Relaxed structures: Fm-3m Au(111) on I4/mcm Ba3SiO5(112)

11 cells of Au(111) on 1 of Ba3SiO5(112), with [2-31] along [11-1]; the film is strained by +1.1% and −4.2% in the plane and +2.0% along its normal. The learned potential PET-MAD placed the film on the substrate, for up to three pairs of terminations. DFT then relaxed up to 6 Å on each side of the interface, with the rest of the substrate held and the rest of the film rigid, and the same atoms of each slab alone.

The interface (Au55Ba30O50Si10), relaxed in r2SCAN+rVV10:
145
Lattice="7.6082 0 0 0 10.2555 0 0 0 44.8" pbc="T T F"
Ba 6.885 0.659 6.802
O 4.858 2.615 6.998
Ba 4.019 5.112 6.96
Ba 0.96 7.552 7.941
O 6.074 8.958 7.907
O 6.083 6.344 8.056
O 3.689 7.572 8.075
O 1.861 5.057 8.217
O 1.148 0.052 8.261
Si 5.267 7.684 8.508
Si 5.233 2.584 8.577
Ba 1.876 2.54 8.844
O 6.857 2.461 8.762
O 4.534 1.314 9.336
O 4.634 3.926 9.305
O 5.251 7.791 10.151
Ba 3.133 9.604 10.197
Ba 6.911 5.059 10.343
Ba 3.138 5.839 10.414
Ba 6.909 10.253 10.42
O 0.89 7.673 10.583
O 1.75 1.252 11.54
O 1.756 3.869 11.536
Ba 4.349 2.553 11.764
O 7.036 2.576 11.95
O 4.848 0 12.232
Si 1.044 2.564 12.232
O 4.848 5.128 12.232
Si 1.044 7.692 12.232
O 2.656 7.692 12.539
Ba 5.32 7.692 12.748
O 0.318 6.378 12.895
O 0.318 9.005 12.895
O 1.203 2.564 13.865
Ba 2.772 0 14.126
Ba 6.576 0.7 14.126
Ba 6.576 4.428 14.126
Ba 2.772 5.128 14.126
O 4.342 2.564 14.386
O 5.227 6.378 15.357
O 5.227 9.005 15.357
Ba 0.225 7.692 15.503
O 2.888 7.692 15.712
O 0.696 0 16.02
Si 4.5 2.564 16.02
O 0.696 5.128 16.02
Si 4.5 7.692 16.02
O 6.112 2.564 16.327
Ba 1.168 2.564 16.537
O 3.773 1.25 16.683
O 3.773 3.877 16.683
O 4.659 7.692 17.653
Ba 6.228 0 17.914
Ba 6.228 5.128 17.914
Ba 2.424 5.827 17.914
Ba 2.424 9.556 17.914
O 0.19 7.692 18.174
O 1.075 1.25 19.145
O 1.075 3.877 19.145
Ba 3.681 2.564 19.291
O 6.344 2.564 19.501
O 4.212 0.016 19.727
O 4.176 5.12 19.709
Si 0.345 2.563 19.824
Si 0.365 7.704 19.823
O 1.985 7.704 20.069
Ba 4.675 7.698 20.271
O 7.256 6.396 20.506
O 7.252 9.013 20.499
O 0.489 2.575 21.466
Ba 2.044 0.023 21.636
Ba 5.858 4.396 21.628
O 3.721 2.522 21.832
Ba 1.998 5.17 21.776
Ba 5.87 0.671 21.881
O 4.411 8.929 22.634
O 4.351 6.309 22.672
O 2.122 7.73 23.273
Ba 7.085 7.717 23.295
Si 3.752 7.647 23.406
Si 3.694 2.575 23.478
O 7.209 5.144 23.701
O 0.214 10.197 23.672
O 5.278 2.691 23.898
O 2.89 1.273 24.009
O 2.869 3.895 23.976
Ba 0.42 2.678 24.311
O 4.207 7.636 24.967
Ba 4.904 5.105 25.097
Ba 2.183 9.554 25.229
Au 5.187 0.14 28.14
Au 0.33 1.064 28.107
Au 3.097 1.995 28.136
Au 5.867 2.932 28.122
Au 1.014 3.846 28.102
Au 1.71 6.654 28.148
Au 4.489 7.592 28.099
Au 7.249 8.522 28.119
Au 6.575 5.732 28.169
Au 3.767 4.785 28.256
Au 2.419 9.458 28.381
Au 6.308 1.312 30.632
Au 1.458 2.23 30.628
Au 4.232 3.173 30.648
Au 6.995 4.096 30.635
Au 4.932 5.974 30.645
Au 0.074 6.903 30.646
Au 5.602 8.762 30.617
Au 3.56 0.398 30.68
Au 2.128 5.021 30.651
Au 2.847 7.805 30.666
Au 0.742 9.694 30.674
Au 1.889 0.638 33.051
Au 4.656 1.57 33.051
Au 7.422 2.502 33.051
Au 2.581 3.435 33.051
Au 5.347 4.367 33.051
Au 0.506 5.3 33.051
Au 3.272 6.232 33.051
Au 6.039 7.164 33.051
Au 1.197 8.096 33.051
Au 3.964 9.029 33.051
Au 6.731 9.961 33.051
Au 5.113 0.006 35.474
Au 0.271 0.938 35.474
Au 3.038 1.87 35.474
Au 5.805 2.803 35.474
Au 0.963 3.735 35.474
Au 3.73 4.667 35.474
Au 6.496 5.6 35.474
Au 1.655 6.532 35.474
Au 4.421 7.464 35.474
Au 7.188 8.396 35.474
Au 2.346 9.329 35.474
Au 3.494 0.309 37.963
Au 6.26 1.242 37.963
Au 1.419 2.174 37.963
Au 4.185 3.106 37.963
Au 6.952 4.039 37.963
Au 2.11 4.971 37.963
Au 4.877 5.903 37.963
Au 0.035 6.835 37.963
Au 2.802 7.768 37.963
Au 5.569 8.7 37.963
Au 0.727 9.633 37.963

The strained slab of Fm-3m Au(111) alone (Au55), relaxed in r2SCAN+rVV10:
55
Lattice="7.6082 0 0 0 10.2555 0 0 0 23.04" pbc="T T F"
Au 5.182 0.089 6.611
Au 0.338 1.024 6.61
Au 3.104 1.956 6.606
Au 5.867 2.887 6.606
Au 1.027 3.818 6.608
Au 3.793 4.754 6.607
Au 6.563 5.684 6.61
Au 1.72 6.617 6.609
Au 4.489 7.549 6.611
Au 7.258 8.48 6.605
Au 2.414 9.414 6.608
Au 3.538 0.38 9.097
Au 6.304 1.313 9.098
Au 1.464 2.244 9.097
Au 4.228 3.178 9.096
Au 6.996 4.109 9.097
Au 2.153 5.041 9.096
Au 4.92 5.973 9.097
Au 0.078 6.905 9.101
Au 2.845 7.838 9.097
Au 5.612 8.771 9.095
Au 0.771 9.703 9.097
Au 1.911 0.679 11.524
Au 4.678 1.611 11.524
Au 7.444 2.543 11.524
Au 2.603 3.476 11.524
Au 5.369 4.408 11.524
Au 0.528 5.34 11.524
Au 3.294 6.273 11.524
Au 6.061 7.205 11.524
Au 1.219 8.137 11.524
Au 3.986 9.07 11.524
Au 6.752 10.002 11.524
Au 5.135 0.047 13.947
Au 0.293 0.979 13.947
Au 3.06 1.911 13.947
Au 5.827 2.844 13.947
Au 0.985 3.776 13.947
Au 3.752 4.708 13.947
Au 6.518 5.641 13.947
Au 1.677 6.573 13.947
Au 4.443 7.505 13.947
Au 7.21 8.437 13.947
Au 2.368 9.37 13.947
Au 3.516 0.35 16.435
Au 6.282 1.282 16.435
Au 1.441 2.215 16.435
Au 4.207 3.147 16.435
Au 6.974 4.08 16.435
Au 2.132 5.012 16.435
Au 4.899 5.944 16.435
Au 0.057 6.876 16.435
Au 2.824 7.809 16.435
Au 5.591 8.741 16.435
Au 0.749 9.673 16.435
